La2RhIn4Si2 (I4/mmm)

La2RhIn4Si2 was derived from La2RhAl4Ge2 (I4/mmm; itself a constructed crystal) by replacing Al by In, then replacing Ge by Si.

Method
We optimised the atoms and lattice with plane-wave r2SCAN in our DFT code, keeping the symmetry. For comparison we relaxed it with the hybrid HSE06 (our DFT code), PBEsol (our DFT code) and the machine-learned potential MACE-MPA-0.

Computing times, on virtual CPUs of a shared AMD EPYC server
Method | k-points | One run
r2SCAN (our DFT code) | 8×8×8 | 86 s on 1 CPU
PBEsol (our DFT code) | 8×8×8 | 51 s on 1 CPU
rMS-RPBEl (VASP) | 8×8×8 | not given
r2SCAN+rVV10 (our DFT code) | 8×8×8 | 3 min on 4 CPUs
HSE06 (our DFT code) | 8×8×8 | 48 s on 16 CPUs
MACE-MPA-0 | n/a | under 1 s on 1 CPU
One run is the wall time to compute the 9-atom cell from scratch, at fixed geometry with those k-points, plus any analysis of its bands, orbitals and charges, which differs between methods.

HSE06 tends to make a metal's bands too wide and its moments too large, so a GGA is often nearer to measurement. The density of states is a broadened average over interpolated bands, and can be 20% or more from the value at the Fermi level itself.

Structure
The crystal is tetragonal (I4/mmm). Its primitive cell in extended XYZ format, in Å:
9
Lattice="0 -4.4975 0 -4.4975 0 0 2.2488 -2.2488 -10.6563" pbc="T T T"
In -2.249 -4.498 -9.143
In 0 -2.249 -1.513
In 0 -2.249 -9.143
In -2.249 -4.498 -1.513
Si -2.249 -2.249 -3.569
Si 0 -4.498 -7.087
Rh 0 0 0
La -2.249 -2.249 -6.685
La 0 -4.498 -3.972

Stability
At 0 K, PBEsol finds no imaginary vibration at the zone centre, though MACE-MPA-0 finds a vibration that is very soft or unstable.

Properties
Property | r2SCAN | HSE06 | PBEsol | MACE-MPA-0
Formation energy (eV/atom) | −0.578 | −0.614 | −0.518 | −0.497
Volume per atom (Å³) | 23.95 | 23.68 | 23.16 | 24.10
Bulk modulus (GPa) | 75 | n/a | 79 | 67
Density of states at E_F (states/eV per atom) | 0.42 | 0.32 | 0.44 | n/a
Shear modulus (GPa) | 44 | n/a | 45 | 37
Debye temperature from elasticity (K) | 289 | n/a | 290 | 266
Highest phonon at Γ (cm⁻¹) | n/a | n/a | 235 | 229

It has no band gap in r2SCAN. It has none in HSE06 either.